Relaxed structures: Pm-3m ScPt3(111) on Pmc21 AlGaN2(100) [wurtzite (11-20)]

2 cells of ScPt3(111) on 2 of AlGaN2(100), with [10-1] along [010]; the film is strained by +4.5% and −3.3% in the plane and −0.1% along its normal. The learned potential PET-MAD placed the film on the substrate, for up to three pairs of terminations. DFT then relaxed up to 6 Å on each side of the interface, with the rest of the substrate held and the rest of the film rigid, and the same atoms of each slab alone.

The interface (24 Al, 24 Ga, 48 N, 36 Pt and 12 Sc atoms), relaxed in r2SCAN+rVV10:
144
Lattice="0 5.4351 0 -10.1755 0 0 0 0 44.8" pbc="T T F"
N -9.56 0.947 7.024
N -4.472 0.947 7.024
N -7.017 4.485 7.025
N -1.93 4.485 7.025
Ga -7.752 0.736 7.204
Ga -2.664 0.736 7.204
Ga -5.208 4.695 7.204
Ga -0.12 4.695 7.204
Al -10.172 1.836 8.532
Al -5.084 1.836 8.532
Al -7.631 3.597 8.531
Al -2.543 3.597 8.531
N -6.972 1.845 8.557
N -1.884 1.845 8.557
N -9.519 3.588 8.558
N -4.431 3.588 8.558
N -9.597 0.953 10.134
N -4.509 0.953 10.134
N -7.054 4.481 10.133
N -1.966 4.481 10.133
Ga -7.635 0.906 10.157
Ga -2.547 0.906 10.157
Ga -5.092 4.528 10.158
Ga -0.004 4.528 10.158
N -6.981 1.85 11.707
Al -5.09 1.818 11.709
N -1.894 1.85 11.707
Al -0.002 1.818 11.709
N -9.526 3.585 11.708
Al -7.634 3.617 11.709
N -4.438 3.585 11.708
Al -2.546 3.617 11.709
N -9.595 0.944 13.277
Ga -7.634 0.915 13.277
N -4.507 0.944 13.277
Ga -2.546 0.915 13.277
N -7.051 4.491 13.277
Ga -5.09 4.52 13.277
N -1.963 4.491 13.277
Ga -0.002 4.52 13.277
Al -5.088 1.816 14.847
Al 0 1.816 14.847
N -6.976 1.854 14.847
N -1.889 1.854 14.847
N -9.52 3.581 14.847
Al -7.632 3.619 14.847
N -4.433 3.581 14.847
Al -2.544 3.619 14.847
N -9.595 0.944 16.418
Ga -7.634 0.915 16.418
N -4.507 0.944 16.418
Ga -2.546 0.915 16.418
N -7.051 4.491 16.418
Ga -5.09 4.52 16.418
N -1.963 4.491 16.418
Ga -0.002 4.52 16.418
Al -5.088 1.816 17.989
Al 0 1.816 17.989
N -6.976 1.854 17.989
N -1.889 1.854 17.989
N -9.52 3.581 17.989
Al -7.632 3.619 17.989
N -4.433 3.581 17.989
Al -2.544 3.619 17.989
N -4.504 0.922 19.543
Ga -7.629 0.914 19.557
Ga -2.547 0.913 19.556
N -9.588 0.955 19.563
N -7.051 4.492 19.557
Ga -5.09 4.503 19.567
N -1.956 4.496 19.553
Ga -0.001 4.533 19.562
N -6.981 1.849 21.123
Al -5.09 1.779 21.114
N -1.886 1.852 21.119
Al -0.001 1.856 21.115
N -4.431 3.542 21.119
Al -7.627 3.62 21.132
Al -2.545 3.614 21.118
N -9.526 3.629 21.162
N -4.493 0.837 22.643
Ga -7.628 0.9 22.701
Ga -2.558 0.912 22.702
N -9.571 1.016 22.707
Ga -5.072 4.427 22.735
N -7.02 4.507 22.678
N -1.958 4.519 22.676
Ga -0.024 4.623 22.724
N -1.825 1.931 24.13
Al -0.015 2.076 24.119
Al -5.109 1.674 24.179
N -6.943 1.9 24.154
N -4.416 3.412 24.238
Al -7.575 3.644 24.237
Al -2.565 3.623 24.216
N -9.439 3.792 24.303
Sc -9.557 0.026 26.32
Pt -4.418 0.517 26.337
Pt -1.874 1.602 26.263
Pt -6.963 1.726 26.309
Pt -9.443 2.796 26.389
Sc -4.464 3.256 26.369
Pt -1.96 4.401 26.454
Pt -6.96 4.477 26.473
Pt -0.941 0.34 28.647
Pt -8.584 1.611 28.614
Sc -0.951 3.024 28.626
Sc -5.997 0.359 28.678
Pt -3.445 1.722 28.652
Pt -6.055 3.032 28.673
Pt -8.623 4.346 28.664
Pt -3.525 4.439 28.706
Pt -7.672 0.334 30.936
Sc -2.585 0.332 30.935
Pt -5.129 1.69 30.936
Pt -0.041 1.69 30.935
Sc -7.673 3.05 30.935
Pt -2.584 3.051 30.936
Pt -5.129 4.407 30.935
Pt -0.041 4.407 30.936
Sc -9.369 0.332 33.227
Pt -4.28 0.334 33.227
Pt -6.825 1.69 33.227
Pt -1.737 1.69 33.227
Sc -4.281 3.05 33.227
Pt -9.368 3.051 33.227
Pt -6.825 4.407 33.227
Pt -1.737 4.407 33.227
Sc -5.927 0.332 35.528
Pt -0.867 0.333 35.488
Pt -8.479 1.689 35.491
Pt -3.39 1.692 35.492
Sc -0.839 3.05 35.528
Pt -5.955 3.051 35.488
Pt -8.478 4.41 35.492
Pt -3.392 4.407 35.491
Pt -10.151 1.708 37.749
Pt -5.064 4.425 37.749
Pt -7.524 0.334 37.761
Sc -2.513 0.334 37.787
Pt -5.062 1.674 37.75
Sc -7.601 3.051 37.787
Pt -2.436 3.051 37.761
Pt -10.15 4.392 37.75

The strained slab of Pm-3m ScPt3(111) alone (36 Pt and 12 Sc atoms), relaxed in r2SCAN+rVV10:
48
Lattice="0 5.4351 0 -10.1755 0 0 0 0 25.6" pbc="T T F"
Sc -9.535 0.314 7.09
Pt -6.989 1.66 7.144
Pt -1.9 1.683 7.144
Sc -4.448 3.031 7.09
Pt -6.987 4.4 7.144
Pt -1.901 4.377 7.144
Pt -4.513 0.314 7.151
Pt -9.601 3.031 7.152
Sc -6.098 0.312 9.352
Pt -0.983 0.312 9.399
Pt -8.628 1.672 9.391
Pt -3.54 1.671 9.392
Pt -6.071 3.03 9.4
Sc -1.01 3.03 9.353
Pt -8.628 4.389 9.392
Pt -3.54 4.389 9.391
Pt -7.73 0.314 11.654
Sc -2.643 0.313 11.654
Pt -5.187 1.67 11.654
Pt -0.099 1.67 11.654
Sc -7.73 3.03 11.654
Pt -2.642 3.032 11.654
Pt -5.186 4.388 11.654
Pt -0.099 4.388 11.654
Sc -9.426 0.313 13.945
Pt -4.338 0.314 13.945
Pt -6.882 1.67 13.945
Pt -1.795 1.67 13.945
Pt -9.425 3.032 13.945
Sc -4.338 3.03 13.945
Pt -6.883 4.388 13.945
Pt -1.795 4.388 13.945
Sc -5.984 0.313 16.246
Pt -0.924 0.314 16.206
Pt -8.537 1.67 16.209
Pt -3.448 1.673 16.21
Pt -6.012 3.031 16.206
Sc -0.896 3.03 16.246
Pt -8.536 4.39 16.21
Pt -3.449 4.388 16.209
Pt -7.582 0.315 18.479
Sc -2.571 0.314 18.506
Pt -5.12 1.655 18.468
Pt -0.034 1.688 18.468
Sc -7.659 3.032 18.506
Pt -2.494 3.032 18.479
Pt -5.121 4.406 18.468
Pt -0.032 4.373 18.468

The interface (24 Al, 24 Ga, 48 N, 36 Pt and 12 Sc atoms), relaxed in r2SCAN+rVV10:
144
Lattice="0 5.4351 0 -10.1755 0 0 0 0 44.8" pbc="T T F"
N -6.941 1.844 6.997
N -1.853 1.844 6.997
N -9.486 3.591 6.997
N -4.398 3.591 6.997
Al -5.182 1.993 7.208
Al -0.094 1.993 7.208
Al -7.726 3.441 7.212
Al -2.639 3.441 7.212
Ga -7.622 0.9 8.513
Ga -2.534 0.9 8.513
Ga -10.166 4.534 8.514
Ga -5.078 4.534 8.514
N -9.578 0.937 8.565
N -4.49 0.937 8.565
N -7.035 4.497 8.566
N -1.947 4.497 8.566
N -6.981 1.841 10.131
N -1.893 1.841 10.131
N -9.526 3.593 10.131
N -4.438 3.593 10.131
Al -10.173 1.819 10.155
Al -5.085 1.819 10.155
Al -7.63 3.615 10.156
Al -2.542 3.615 10.156
N -9.587 0.94 11.708
Ga -7.629 0.913 11.705
N -4.5 0.94 11.708
Ga -2.541 0.913 11.705
Ga -10.172 4.521 11.705
N -7.043 4.494 11.709
Ga -5.084 4.521 11.705
N -1.956 4.494 11.709
Al -5.088 1.816 13.274
Al 0 1.816 13.274
N -6.976 1.854 13.274
N -1.889 1.854 13.274
N -9.52 3.581 13.274
Al -7.632 3.619 13.274
N -4.433 3.581 13.274
Al -2.544 3.619 13.274
N -9.595 0.944 14.844
Ga -7.634 0.915 14.844
N -4.507 0.944 14.844
Ga -2.546 0.915 14.844
N -7.051 4.491 14.844
Ga -5.09 4.52 14.844
N -1.963 4.491 14.844
Ga -0.002 4.52 14.844
Al -5.088 1.816 16.415
Al 0 1.816 16.415
N -6.976 1.854 16.415
N -1.889 1.854 16.415
N -9.52 3.581 16.415
Al -7.632 3.619 16.415
N -4.433 3.581 16.415
Al -2.544 3.619 16.415
N -9.595 0.944 17.986
Ga -7.634 0.915 17.986
N -4.507 0.944 17.986
Ga -2.546 0.915 17.986
N -7.051 4.491 17.986
Ga -5.09 4.52 17.986
N -1.963 4.491 17.986
Ga -0.002 4.52 17.986
N -1.896 1.869 19.548
N -6.982 1.836 19.567
Al -5.09 1.814 19.555
Al -0.007 1.82 19.552
N -9.524 3.585 19.557
Al -7.635 3.607 19.561
N -4.443 3.584 19.557
Al -2.55 3.634 19.556
N -9.601 0.939 21.117
Ga -7.653 0.872 21.109
N -4.514 0.938 21.122
Ga -2.555 0.951 21.119
Ga -5.098 4.519 21.124
N -1.968 4.538 21.106
Ga -0.014 4.525 21.122
N -7.057 4.451 21.158
N -6.982 1.774 22.712
Al -5.101 1.811 22.695
Al -0.017 1.825 22.693
N -1.884 1.959 22.651
Al -7.651 3.53 22.724
N -9.524 3.566 22.685
N -4.422 3.556 22.669
Al -2.545 3.712 22.704
Ga -7.674 0.673 24.135
N -9.547 0.856 24.136
N -4.497 0.885 24.167
Ga -2.583 1.101 24.203
Ga -5.037 4.474 24.233
Ga -0.047 4.49 24.235
N -1.98 4.678 24.201
N -6.982 4.274 24.317
Sc -7.107 2.75 26.23
Pt -4.546 1.037 26.323
Pt -9.629 1.144 26.282
Sc -2.016 4.891 26.315
Pt -1.988 2.215 26.387
Pt -7.016 5.391 26.422
Pt -4.518 3.725 26.517
Pt -9.665 3.785 26.501
Pt -6.141 1.134 28.632
Pt -1.008 1.014 28.667
Pt -8.675 2.401 28.654
Sc -3.572 2.385 28.697
Pt -1.104 3.733 28.708
Pt -6.199 3.829 28.668
Pt -3.61 5.15 28.683
Sc -8.693 5.153 28.659
Pt -7.783 1.05 30.946
Pt -2.696 1.05 30.945
Pt -5.239 2.412 30.946
Sc -0.151 2.41 30.946
Pt -7.783 3.768 30.945
Pt -2.696 3.768 30.946
Sc -5.239 5.128 30.946
Pt -0.151 5.129 30.946
Pt -9.479 1.05 33.237
Pt -4.391 1.05 33.237
Sc -6.935 2.41 33.237
Pt -1.847 2.412 33.237
Pt -9.479 3.768 33.237
Pt -4.391 3.768 33.237
Pt -6.935 5.129 33.237
Sc -1.847 5.128 33.237
Pt -6.045 1.053 35.502
Pt -0.958 1.05 35.501
Pt -8.609 2.411 35.498
Sc -3.493 2.41 35.538
Pt -6.046 3.768 35.501
Pt -0.957 3.77 35.502
Sc -8.581 5.128 35.538
Pt -3.521 5.129 35.498
Pt -7.717 1.035 37.76
Pt -2.63 1.069 37.76
Pt -5.091 2.412 37.771
Sc -0.08 2.412 37.797
Pt -7.718 3.786 37.76
Pt -2.629 3.753 37.76
Sc -5.168 5.129 37.797
Pt -0.003 5.13 37.771
